Relaxed structures from a DFT study of an N vacancy near the interface of Al2O3 on GaN(0001)

They can include metastable forms and reference structures, such as a clean host or a free molecule. Learned potentials proposed many of the starting structures, and made any amorphous part.

A periodic cell (Al52Ga75H4N74O79, charge -2, net moment 1 μB), relaxed in r2SCAN:
284
Lattice="11.4785 0 0 -0.4415 11.47 0 -0.3313 -0.3754 23.6772" pbc="T T T"
N 7.855 5.498 0.015
N 0.793 10.088 0.025
N 8.731 2.453 0.088
N 2.523 4.003 0.068
N 10.948 4.784 0.098
N 6.963 8.556 0.142
N 6.536 0.172 0.225
N 0.337 1.679 0.165
N 4.747 6.266 0.152
N 1.684 7.064 0.228
N 3.905 9.368 0.185
N 10.045 7.839 0.271
N 9.155 10.887 0.276
Ga 5.156 1.485 0.678
Ga 2.154 2.193 0.702
Ga 10.472 2.998 0.744
Ga 7.352 3.738 0.669
Ga 4.308 4.471 0.749
Ga 8.298 0.73 0.849
Ga 1.219 5.245 0.786
Ga 9.57 6.009 0.784
Ga 6.552 6.751 0.771
Ga 3.478 7.572 0.817
Ga 0.343 8.355 0.83
Ga 5.669 9.828 0.833
Ga 2.542 10.629 0.752
Ga 10.967 11.334 0.802
Ga 8.686 9.081 0.889
N 5.179 1.444 2.658
N 2.108 2.201 2.656
N 10.495 2.948 2.678
N 7.389 3.729 2.655
N 4.302 4.494 2.696
N 1.217 5.261 2.707
N 9.597 6.025 2.714
N 6.528 6.789 2.719
N 3.434 7.562 2.741
N 2.536 10.625 2.707
N 10.957 11.364 2.736
N 8.283 0.684 2.767
N 0.354 8.326 2.753
N 8.725 9.088 2.804
N 5.648 9.853 2.76
Ga 5.631 3.221 3.339
Ga 10.922 4.738 3.34
Ga 6.502 0.186 3.375
Ga 3.422 0.944 3.359
Ga 0.354 1.694 3.36
Ga 8.722 2.482 3.364
Ga 2.534 3.984 3.364
Ga 7.839 5.498 3.36
Ga 4.759 6.274 3.362
Ga 1.668 7.027 3.404
Ga 10.065 7.796 3.397
Ga 6.958 8.566 3.415
Ga 3.864 9.355 3.38
Ga 0.796 10.097 3.421
Ga 9.181 10.881 3.407
N 10.866 4.71 5.235
N 6.511 0.181 5.315
N 3.413 0.946 5.311
N 0.353 1.681 5.306
N 8.715 2.452 5.305
N 5.632 3.229 5.286
N 2.53 3.991 5.29
N 7.837 5.514 5.301
N 4.763 6.295 5.3
N 1.671 7.018 5.323
N 10.078 7.795 5.338
N 3.868 9.363 5.318
N 9.191 10.874 5.348
N 6.976 8.587 5.35
N 0.789 10.082 5.36
Ga 4.285 4.509 5.936
Ga -0.072 -0.092 6.004
Ga 8.286 0.672 5.968
Ga 5.179 1.456 5.956
Ga 2.098 2.247 6.002
Ga 10.493 2.949 5.957
Ga 7.398 3.734 5.953
Ga 9.618 5.998 5.958
Ga 6.53 6.79 5.96
Ga 3.423 7.561 5.961
Ga 0.379 8.27 6.022
Ga 8.768 9.076 5.986
Ga 5.636 9.866 5.968
Ga 2.547 10.635 5.988
Ga 1.126 5.213 6.118
N 8.297 0.648 7.915
N 5.178 1.462 7.9
N 10.476 2.867 7.9
N 7.413 3.733 7.899
N 4.33 4.536 7.864
N 9.64 5.987 7.904
N 6.583 6.815 7.899
N 3.522 7.646 7.887
N 8.818 9.072 7.932
N 5.67 9.897 7.91
N 2.547 10.671 7.935
N -0.031 -0.123 7.956
N 2.098 2.33 7.957
N 0.448 8.199 7.978
Ga 11.086 4.693 8.413
Ga 8.73 2.441 8.537
Ga 5.617 3.257 8.503
Ga 4.795 6.318 8.485
Ga 7.014 8.617 8.51
Ga 3.891 9.403 8.543
Ga 6.518 0.214 8.556
Ga 3.4 1.011 8.582
Ga 0.372 1.687 8.61
Ga 2.454 4.304 8.59
Ga 7.885 5.516 8.554
Ga 1.857 6.84 8.622
Ga 10.133 7.735 8.586
Ga 0.83 10.023 8.614
Ga 9.224 10.876 8.571
N 5.646 3.27 10.437
N 4.798 6.341 10.421
N 7.01 8.677 10.447
N 6.499 0.264 10.507
N 3.407 0.94 10.544
N 8.743 2.453 10.481
N 10.872 4.752 10.549
N 7.825 5.54 10.521
N 3.876 9.398 10.492
N 9.231 10.895 10.522
N 0.356 1.647 10.624
N 2.634 3.973 10.595
N 10.087 7.759 10.55
N 0.814 10.034 10.584
N 1.72 7.071 10.684
Ga 7.406 3.728 11.046
Ga 1.227 5.227 10.973
Ga 10.487 2.955 11.108
Ga 4.386 4.575 11.078
Ga 6.529 6.878 11.061
Ga 3.505 7.607 11.105
Ga 8.798 9.114 11.076
Ga 5.655 9.936 11.053
Ga 8.295 0.677 11.172
Ga 5.153 1.54 11.161
Ga 2.132 2.232 11.207
Ga 2.551 10.63 11.198
Ga -0.054 -0.177 11.277
Ga 9.56 6.007 11.257
Ga 0.356 8.254 11.267
H 8.329 0.613 12.708
O 1.084 5.013 12.842
O 6.597 7.401 12.835
O 7.327 3.38 12.884
O 4.801 4.798 12.939
O 3.914 7.53 12.911
O 9.081 8.991 12.924
O 5.374 10.008 12.881
O 4.824 1.932 12.952
O 1.824 2.42 13.075
O 10.396 2.985 13.089
O 9.022 6.148 13.144
O -0.239 10.731 13.093
O 2.576 10.863 13.104
O 0.206 7.881 13.211
Al 8.155 7.692 13.648
Al 5.611 3.322 13.735
Al 0.507 3.575 13.768
Al 5.316 8.39 13.8
Al 8.742 2.91 13.873
Al 4.033 6.082 13.922
Al 0.829 6.377 13.911
Al 4.196 10.896 13.915
Al 10.58 9.227 14.053
Al 1.138 11.181 14.293
Al 2.822 2.428 14.552
O 8.637 1.347 14.763
O -0.311 5.27 14.835
O 2.419 6.213 14.758
Al 9.33 5.746 14.902
O 6.971 8.624 14.863
O 5.515 0.475 15.024
O 4.103 3.611 15.005
O 4.263 9.429 14.968
O 5.082 6.859 15.084
O 9.627 7.634 15.12
O 0.399 0.818 15.157
O 6.625 2.99 15.245
O 8.97 4.022 15.188
O 0.726 9.684 15.249
O 9.446 10.255 15.222
O 3.01 0.786 15.262
Al 10.133 0.513 15.355
O 1.33 3.183 15.38
Al 7.005 1.189 15.591
O 7.526 5.943 15.686
Al 7.964 9.645 15.944
Al 6.501 7.325 16.129
Al 7.459 4.223 16.296
Al 4.476 0.849 16.5
Al 2.409 6.488 16.506
Al 0.609 1.97 16.627
Al -0.172 5.045 16.618
Al 4.063 9.158 16.65
O 7.243 11.096 16.555
Al 4.351 3.971 16.727
O 2.57 8.221 16.844
O 10.316 1.409 16.855
Al 0.984 9.15 16.892
O 9.728 5.831 16.983
O 0.759 6.435 16.967
Al 9.619 7.616 17.011
O 7.971 8.288 17.1
O 6.133 1.441 17.215
O 3.811 2.383 17.296
O 5.923 4.525 17.387
O 3.246 5.229 17.418
O 5.325 8.068 17.353
O 10.784 8.894 17.439
O -0.069 3.534 17.513
O 3.964 10.753 17.455
O 8.5 3.817 17.781
Al 9.573 2.465 18.023
Al 7.143 0.373 18.074
O 1.486 1.395 18.114
O 1.562 9.874 18.483
Al 9.059 5.363 18.695
O 8.487 1.197 18.759
Al 3.31 2.336 18.985
O 9.699 7.242 19.02
Al 5.067 7.685 19.062
Al 10.26 9.289 19.122
Al 1.52 -0.009 19.21
Al 5.891 4.647 19.211
O 5.898 10.799 19.247
O 2.124 3.686 19.327
O 8.671 10.125 19.337
Al 4.081 10.659 19.349
O -0.638 11.011 19.313
Al 0.303 3.466 19.384
Al 2.926 5.326 19.364
O 4.646 6.021 19.428
O 3.743 8.818 19.42
O 10.56 2.19 19.514
O 10.701 4.96 19.46
O 1.683 6.65 19.479
O 3.39 0.612 19.591
Al 9.852 0.496 19.669
O 4.803 3.281 19.677
O 7.536 5.221 19.704
Al 1.943 8.454 19.652
Al -0.188 6.669 19.809
O 6.495 8.097 19.933
Al 7.106 9.69 19.857
O 0.122 8.508 20.078
O 1.574 -0.269 21.134
O 6.724 2.088 21.322
O 0.537 3.624 21.3
O 3.045 5.13 21.293
O 3.974 10.628 21.317
O 9.31 0.625 21.401
O 3.392 2.287 21.534
O 5.804 4.777 21.515
O 10.787 6.324 21.55
O 2.042 8.665 21.469
Al 5.236 2.943 21.562
O 8.956 3.856 21.563
O 7.236 9.763 21.626
Al 3.16 0.46 21.681
Al 7.601 5.136 21.652
O 8.02 6.928 21.715
O 4.825 7.649 21.735
O 10.019 9.27 21.717
Al 0.474 9.599 21.764
Al 8.338 2.132 21.885
Al 2.23 3.645 21.87
Al 10.603 4.521 21.899
Al 6.629 8.073 21.889
Al 4.474 5.9 21.974
Al 3.665 9.013 22.016
Al 9.629 7.532 22.129
Al 8.758 10.48 22.141
H -0.004 1.269 22.822
H 6.237 -0.232 22.881
H 1.351 6.723 22.886
N 3.091 0.511 23.643
N 5.254 2.865 23.631

A periodic cell (Al52Ga75H4N74O79, charge -1), relaxed in r2SCAN:
284
Lattice="11.4785 0 0 -0.4415 11.47 0 -0.3313 -0.3754 23.6772" pbc="T T T"
N 7.84 5.496 0.021
N 0.785 10.081 0.037
N 8.718 2.449 0.091
N 2.511 4.001 0.079
N 10.936 4.78 0.107
N 6.951 8.554 0.148
N 6.521 0.168 0.23
N 0.33 1.675 0.175
N 4.73 6.263 0.169
N 1.671 7.058 0.244
N 3.89 9.361 0.197
N 10.037 7.837 0.281
N 9.145 10.886 0.282
Ga 5.144 1.482 0.681
Ga 2.145 2.193 0.711
Ga 10.459 2.992 0.741
Ga 7.338 3.735 0.666
Ga 8.284 0.726 0.847
Ga 4.293 4.467 0.761
Ga 1.207 5.24 0.794
Ga 9.555 6.007 0.781
Ga 6.538 6.75 0.771
Ga 3.461 7.568 0.833
Ga 0.334 8.35 0.841
Ga 5.655 9.823 0.836
Ga 2.531 10.626 0.758
Ga 10.957 11.329 0.804
Ga 8.674 9.08 0.888
N 5.164 1.44 2.666
N 2.097 2.206 2.676
N 10.478 2.938 2.679
N 7.371 3.725 2.658
N 4.277 4.49 2.719
N 1.195 5.254 2.725
N 9.576 6.026 2.715
N 6.506 6.79 2.723
N 2.524 10.624 2.72
N 10.947 11.36 2.743
N 8.267 0.679 2.769
N 3.406 7.556 2.767
N 0.347 8.316 2.774
N 8.711 9.088 2.806
N 5.63 9.849 2.767
Ga 5.615 3.216 3.337
Ga 10.891 4.731 3.32
Ga 7.816 5.497 3.347
Ga 6.488 0.181 3.373
Ga 3.41 0.942 3.364
Ga 0.342 1.69 3.359
Ga 8.703 2.476 3.355
Ga 2.511 3.987 3.389
Ga 4.742 6.274 3.368
Ga 1.646 7.01 3.433
Ga 10.049 7.797 3.391
Ga 6.944 8.566 3.412
Ga 3.849 9.351 3.386
Ga 0.784 10.094 3.424
Ga 9.168 10.881 3.403
N 10.808 4.701 5.216
N 6.496 0.176 5.318
N 3.399 0.951 5.323
N 0.346 1.681 5.313
N 8.695 2.445 5.302
N 5.612 3.228 5.29
N 2.487 4.015 5.344
N 7.805 5.515 5.29
N 4.744 6.297 5.311
N 10.065 7.801 5.335
N 6.964 8.59 5.35
N 3.848 9.351 5.331
N 9.182 10.878 5.347
N 1.637 6.972 5.382
N 0.781 10.074 5.367
Ga 10.469 2.931 5.938
Ga 7.384 3.734 5.941
Ga 4.279 4.512 5.936
Ga 9.571 6.015 5.928
Ga -0.081 -0.096 6.001
Ga 8.272 0.667 5.963
Ga 5.17 1.453 5.958
Ga 2.088 2.244 6.015
Ga 6.513 6.797 5.954
Ga 3.405 7.553 5.973
Ga 0.359 8.272 6.032
Ga 8.754 9.084 5.979
Ga 5.623 9.863 5.968
Ga 2.537 10.635 5.993
Ga 1.025 5.184 6.098
N 8.306 0.663 7.912
N 5.183 1.464 7.903
N 10.504 2.898 7.894
N 7.428 3.739 7.887
N 4.376 4.544 7.866
N 9.598 6.029 7.875
N 6.582 6.83 7.894
N 3.501 7.627 7.906
N 8.817 9.091 7.927
N 5.665 9.897 7.911
N 2.549 10.674 7.94
N -0.025 -0.111 7.955
N 2.111 2.35 7.977
N 0.449 8.203 7.988
Ga 11.029 4.756 8.294
Ga 8.747 2.454 8.527
Ga 5.649 3.249 8.503
Ga 7.87 5.524 8.545
Ga 4.815 6.331 8.495
Ga 7.019 8.628 8.511
Ga 3.89 9.402 8.548
Ga 6.526 0.216 8.556
Ga 3.413 1.008 8.594
Ga 0.384 1.69 8.613
Ga 2.588 4.256 8.626
Ga 10.124 7.762 8.578
Ga 0.833 10.033 8.621
Ga 9.229 10.888 8.572
Ga 1.852 6.866 8.672
N 5.668 3.273 10.431
N 10.956 4.767 10.409
N 4.825 6.343 10.425
N 7.029 8.681 10.446
N 6.522 0.27 10.505
N 3.426 0.943 10.549
N 8.772 2.473 10.465
N 7.856 5.54 10.509
N 10.11 7.769 10.538
N 3.894 9.404 10.494
N 9.248 10.903 10.521
N 0.381 1.655 10.619
N 2.664 3.974 10.6
N 0.83 10.041 10.587
N 1.749 7.081 10.686
Ga 7.427 3.732 11.045
Ga 1.273 5.24 10.984
Ga 10.521 2.979 11.064
Ga 4.425 4.578 11.091
Ga 6.561 6.88 11.066
Ga 3.54 7.617 11.116
Ga 8.814 9.122 11.08
Ga 5.676 9.941 11.054
Ga 8.319 0.693 11.165
Ga 5.177 1.541 11.162
Ga 2.155 2.229 11.224
Ga 9.601 6.014 11.209
Ga 2.568 10.633 11.207
Ga -0.039 -0.168 11.283
Ga 0.373 8.266 11.273
H 8.359 0.65 12.7
O 1.058 5.034 12.821
O 6.636 7.387 12.837
O 4.838 1.942 12.939
O 7.337 3.381 12.875
O 4.816 4.8 12.938
O 3.943 7.53 12.912
O 9.108 8.992 12.919
O 5.399 10.001 12.879
O 10.402 3.028 13.036
O 1.833 2.45 13.076
O 9.083 6.136 13.105
O -0.218 10.744 13.091
O 2.595 10.861 13.106
O 0.23 7.892 13.202
Al 8.198 7.681 13.648
Al 5.621 3.32 13.739
Al 0.499 3.597 13.774
Al 5.352 8.383 13.806
Al 8.756 2.903 13.853
Al 4.051 6.082 13.927
Al 0.834 6.387 13.918
Al 4.217 10.879 13.914
Al 10.602 9.242 14.053
Al 1.155 11.19 14.306
Al 2.816 2.44 14.567
O 2.431 6.208 14.744
O 8.65 1.343 14.751
O -0.293 5.251 14.826
Al 9.348 5.728 14.887
O 6.991 8.619 14.855
O 5.517 0.478 15.014
O 4.109 3.616 15
O 4.289 9.421 14.967
O 5.103 6.855 15.082
O 9.638 7.617 15.1
O 0.401 0.824 15.157
O 6.636 2.986 15.237
O 8.986 4.008 15.172
O 0.731 9.685 15.245
O 9.457 10.25 15.22
O 3.006 0.791 15.259
Al 10.137 0.51 15.364
O 1.327 3.189 15.382
Al 7.013 1.185 15.585
O 7.544 5.935 15.657
Al 7.973 9.642 15.942
Al 6.522 7.318 16.128
Al 7.471 4.22 16.286
Al 4.482 0.848 16.497
Al 2.42 6.49 16.497
O 7.253 11.096 16.549
Al 0.609 1.973 16.636
Al -0.157 5.043 16.619
Al 4.356 3.973 16.726
Al 4.077 9.157 16.65
O 2.582 8.222 16.831
O 10.318 1.411 16.86
O 0.76 6.454 16.928
Al 0.99 9.139 16.889
O 9.739 5.819 16.972
Al 9.631 7.602 17.004
O 7.983 8.275 17.089
O 6.138 1.437 17.207
O 3.813 2.382 17.286
O 5.929 4.53 17.377
O 3.241 5.225 17.412
O 5.338 8.064 17.352
O 10.785 8.889 17.43
O -0.057 3.536 17.52
O 3.966 10.753 17.452
O 8.502 3.815 17.774
Al 9.567 2.46 18.029
Al 7.142 0.367 18.072
O 1.498 1.393 18.116
O 1.56 9.866 18.482
Al 9.058 5.36 18.694
O 8.484 1.192 18.761
Al 3.292 2.328 18.971
O 9.699 7.231 19.008
Al 5.065 7.681 19.061
Al 10.26 9.289 19.111
Al 1.52 -0.016 19.211
Al 5.886 4.644 19.203
O 5.896 10.795 19.246
O 2.119 3.684 19.332
O 8.669 10.118 19.341
O -0.64 11.011 19.305
Al 0.298 3.466 19.393
Al 2.922 5.322 19.368
O 4.641 6.017 19.423
O 3.739 8.813 19.419
Al 4.079 10.654 19.352
O 10.558 2.188 19.516
O 10.696 4.957 19.466
O 1.672 6.645 19.47
O 3.387 0.608 19.597
Al 9.851 0.493 19.674
O 4.792 3.281 19.671
O 7.53 5.214 19.703
Al 1.938 8.449 19.655
Al -0.196 6.667 19.816
O 6.488 8.095 19.94
Al 7.103 9.688 19.863
O 0.112 8.506 20.08
O 1.568 -0.276 21.138
O 6.711 2.087 21.33
O 0.529 3.622 21.309
O 3.036 5.129 21.3
O 3.965 10.621 21.325
O 9.305 0.623 21.405
O 3.386 2.285 21.545
O 5.792 4.776 21.523
O 2.033 8.655 21.474
Al 5.222 2.943 21.556
O 8.947 3.853 21.57
Al 7.59 5.133 21.649
O 10.779 6.322 21.557
O 7.231 9.76 21.633
Al 3.153 0.457 21.683
O 8.013 6.924 21.722
O 4.817 7.644 21.746
O 10.015 9.267 21.731
Al 0.466 9.592 21.767
Al 8.327 2.128 21.885
Al 2.223 3.642 21.875
Al 10.594 4.519 21.904
Al 6.62 8.07 21.89
Al 4.463 5.897 21.986
Al 3.654 9.005 22.023
Al 9.622 7.53 22.137
Al 8.753 10.478 22.144
H -0.005 1.266 22.831
H 6.221 -0.238 22.886
H 1.339 6.716 22.901
N 5.239 2.864 23.643
N 3.078 0.508 23.653

A periodic cell (Al52Ga75H4N74O79, charge -1), relaxed in r2SCAN:
284
Lattice="11.4785 0 0 -0.4415 11.47 0 -0.3313 -0.3754 23.6772" pbc="T T T"
N 7.874 5.512 0.035
N 0.799 10.116 0.016
N 8.752 2.478 0.113
N 2.535 4.025 0.073
N 10.964 4.805 0.115
N 6.971 8.568 0.144
N 6.551 0.197 0.227
N 0.343 1.714 0.191
N 4.764 6.277 0.156
N 1.696 7.087 0.231
N 3.918 9.392 0.171
N 10.048 7.846 0.275
N 9.161 10.905 0.277
Ga 5.168 1.505 0.678
Ga 2.166 2.218 0.71
Ga 7.363 3.756 0.684
Ga 2.553 10.65 0.733
Ga 10.485 3.036 0.783
Ga 4.319 4.487 0.755
Ga 1.234 5.266 0.792
Ga 9.589 6.018 0.808
Ga 6.569 6.764 0.775
Ga 3.503 7.596 0.794
Ga 0.344 8.384 0.806
Ga 5.682 9.85 0.819
Ga 10.972 11.362 0.792
Ga 8.312 0.753 0.855
Ga 8.693 9.098 0.883
N 5.195 1.469 2.663
N 2.119 2.236 2.675
N 10.516 3.01 2.731
N 7.402 3.751 2.681
N 4.311 4.511 2.712
N 1.244 5.302 2.722
N 6.552 6.8 2.731
N 3.477 7.594 2.717
N 0.35 8.372 2.727
N 2.55 10.652 2.691
N 10.959 11.405 2.728
N 8.302 0.718 2.777
N 9.634 6.028 2.755
N 8.733 9.109 2.802
N 5.669 9.882 2.75
Ga 3.438 0.967 3.344
Ga 1.696 7.101 3.327
Ga 6.52 0.211 3.37
Ga 0.36 1.724 3.366
Ga 8.74 2.512 3.383
Ga 5.643 3.243 3.351
Ga 2.546 4.018 3.382
Ga 10.983 4.783 3.424
Ga 7.865 5.516 3.38
Ga 4.778 6.29 3.357
Ga 10.071 7.818 3.388
Ga 6.967 8.585 3.407
Ga 3.885 9.388 3.355
Ga 0.804 10.142 3.387
Ga 9.189 10.902 3.4
N 1.711 7.178 5.219
N 6.529 0.208 5.314
N 3.425 0.97 5.297
N 0.347 1.712 5.315
N 8.752 2.494 5.332
N 5.636 3.252 5.311
N 2.518 4.035 5.334
N 7.885 5.524 5.331
N 4.777 6.296 5.305
N 10.073 7.809 5.333
N 6.974 8.594 5.345
N 3.893 9.406 5.297
N 0.789 10.15 5.322
N 9.189 10.888 5.344
N 11.021 4.783 5.38
Ga 3.467 7.612 5.911
Ga 0.357 8.361 5.948
Ga -0.084 -0.063 5.994
Ga 8.3 0.698 5.967
Ga 5.186 1.467 5.954
Ga 2.097 2.24 5.979
Ga 10.528 2.995 5.999
Ga 7.407 3.749 5.971
Ga 4.282 4.516 5.965
Ga 9.665 6.013 6.008
Ga 6.549 6.793 5.957
Ga 8.758 9.089 5.974
Ga 5.652 9.891 5.957
Ga 2.552 10.655 5.963
Ga 1.309 5.455 6.088
N 8.282 0.64 7.914
N 5.165 1.445 7.899
N 2.069 2.152 7.928
N 10.473 2.877 7.943
N 7.375 3.725 7.919
N 4.175 4.494 7.91
N 6.563 6.772 7.899
N 3.479 7.594 7.854
N 0.346 8.312 7.898
N 8.77 9.046 7.92
N 5.64 9.874 7.9
N 2.536 10.62 7.909
N -0.524 11.336 7.945
N 9.718 5.926 7.96
Ga 1.677 6.922 8.29
Ga 5.564 3.244 8.515
Ga 4.753 6.269 8.473
Ga 6.975 8.589 8.505
Ga 3.865 9.355 8.526
Ga 6.502 0.192 8.553
Ga 3.412 0.923 8.58
Ga 0.325 1.628 8.632
Ga 8.705 2.425 8.551
Ga 2.3 3.966 8.63
Ga 7.896 5.494 8.568
Ga 10.092 7.734 8.572
Ga 0.799 10.052 8.598
Ga 9.187 10.845 8.568
Ga 11.087 4.591 8.694
N 5.625 3.229 10.442
N 4.769 6.29 10.398
N 1.673 6.949 10.42
N 6.977 8.645 10.438
N 6.471 0.222 10.5
N 3.39 0.891 10.54
N 8.72 2.41 10.495
N 7.795 5.513 10.529
N 10.053 7.719 10.528
N 3.838 9.34 10.467
N 9.206 10.857 10.516
N 0.333 1.596 10.641
N 2.616 3.921 10.59
N 0.797 9.979 10.564
N 10.81 4.697 10.684
Ga 7.385 3.695 11.05
Ga 1.197 5.162 10.981
Ga 3.442 7.536 11.021
Ga 5.612 9.894 11.049
Ga 4.369 4.532 11.077
Ga 6.487 6.85 11.05
Ga 8.768 9.079 11.069
Ga 8.262 0.628 11.18
Ga 5.135 1.496 11.165
Ga 2.114 2.169 11.226
Ga 10.451 2.874 11.181
Ga 0.348 8.169 11.173
Ga 2.529 10.577 11.196
Ga 9.508 5.995 11.296
Ga -0.519 11.228 11.284
H 8.292 0.549 12.714
O 1.136 5.001 12.846
O 6.532 7.394 12.816
O 7.316 3.352 12.882
O 4.782 4.767 12.929
O 3.828 7.485 12.851
O 9.053 8.946 12.909
O 5.299 9.998 12.866
O 4.801 1.895 12.957
O 1.818 2.399 13.071
O 10.395 2.952 13.128
O 0.225 7.825 13.117
O -0.268 10.687 13.089
O 2.536 10.837 13.083
O 8.975 6.14 13.153
Al 8.088 7.677 13.636
Al 5.601 3.292 13.74
Al 0.514 3.57 13.786
Al 5.238 8.385 13.778
Al 8.723 2.901 13.899
Al 4.006 6.061 13.897
Al 0.84 6.364 13.91
Al 4.146 10.924 13.929
Al 10.555 9.17 14.044
Al 1.114 11.119 14.281
Al 2.833 2.383 14.541
O 8.646 1.328 14.758
O -0.302 5.245 14.819
O 2.415 6.198 14.769
O 6.949 8.624 14.843
Al 9.325 5.753 14.908
O 5.543 0.454 15.025
O 4.11 3.576 14.998
O 5.055 6.871 15.042
O 4.213 9.428 14.957
O 9.667 7.631 15.105
O 3.058 0.731 15.225
O 0.422 0.766 15.177
O 6.644 2.976 15.235
O 8.968 4.028 15.191
O 0.712 9.609 15.219
O 9.434 10.238 15.202
Al 10.143 0.492 15.354
O 1.349 3.143 15.374
Al 7.023 1.173 15.596
O 7.51 5.947 15.658
Al 7.952 9.64 15.929
Al 6.48 7.325 16.105
Al 7.456 4.226 16.291
Al 4.502 0.838 16.502
Al 2.406 6.486 16.512
Al 0.615 1.96 16.63
Al -0.179 5.054 16.618
Al 4.054 9.159 16.647
O 7.257 11.092 16.564
Al 4.343 3.96 16.72
O 10.32 1.423 16.837
O 0.744 6.458 16.945
O 2.571 8.214 16.855
Al 0.975 9.124 16.885
O 9.718 5.835 16.962
Al 9.622 7.623 17.008
O 7.967 8.277 17.073
O 6.147 1.441 17.215
O 3.815 2.368 17.289
O 5.317 8.06 17.337
O 5.918 4.524 17.369
O 3.238 5.218 17.413
O 10.772 8.911 17.436
O -0.052 3.541 17.504
O 3.976 10.75 17.459
O 8.501 3.823 17.776
Al 9.577 2.471 18.016
Al 7.156 0.374 18.08
O 1.494 1.395 18.111
O 1.559 9.873 18.471
Al 9.06 5.37 18.69
O 8.498 1.204 18.758
Al 3.316 2.336 18.98
O 9.699 7.24 19.005
Al 5.072 7.688 19.055
Al 10.263 9.305 19.119
Al 1.528 -0.008 19.205
Al 5.897 4.649 19.195
O 2.133 3.686 19.335
O 8.675 10.133 19.344
O 5.906 10.808 19.253
O -0.633 11.022 19.319
Al 0.31 3.477 19.382
O 10.709 4.969 19.444
Al 2.932 5.33 19.367
O 4.652 6.022 19.418
O 3.749 8.824 19.424
Al 4.091 10.665 19.352
O 10.568 2.202 19.507
O 1.684 6.654 19.468
O 3.397 0.618 19.592
Al 1.946 8.459 19.644
Al 9.861 0.511 19.677
O 4.815 3.284 19.673
O 7.538 5.221 19.701
Al -0.189 6.675 19.804
O 6.499 8.104 19.928
Al 7.111 9.696 19.861
O 0.12 8.513 20.073
O 1.584 -0.259 21.132
O 6.738 2.098 21.346
O 0.543 3.638 21.306
O 3.053 5.142 21.294
O 3.982 10.641 21.316
O 9.321 0.64 21.41
O 3.407 2.301 21.541
O 5.814 4.784 21.526
O 10.788 6.33 21.547
O 2.044 8.673 21.463
Al 5.248 2.954 21.563
O 8.968 3.869 21.575
O 7.241 9.768 21.63
Al 3.169 0.475 21.677
Al 7.609 5.143 21.651
O 8.022 6.932 21.715
O 4.832 7.655 21.736
O 10.023 9.274 21.724
Al 0.478 9.612 21.754
Al 8.354 2.147 21.903
Al 2.239 3.657 21.869
Al 10.613 4.533 21.914
Al 6.633 8.079 21.887
Al 4.485 5.907 21.975
Al 3.671 9.022 21.999
Al 9.63 7.536 22.13
Al 8.763 10.489 22.14
H -0.01 1.325 22.847
H 6.255 -0.201 22.883
H 1.362 6.734 22.888
N 3.1 0.536 23.646
N 5.268 2.885 23.646
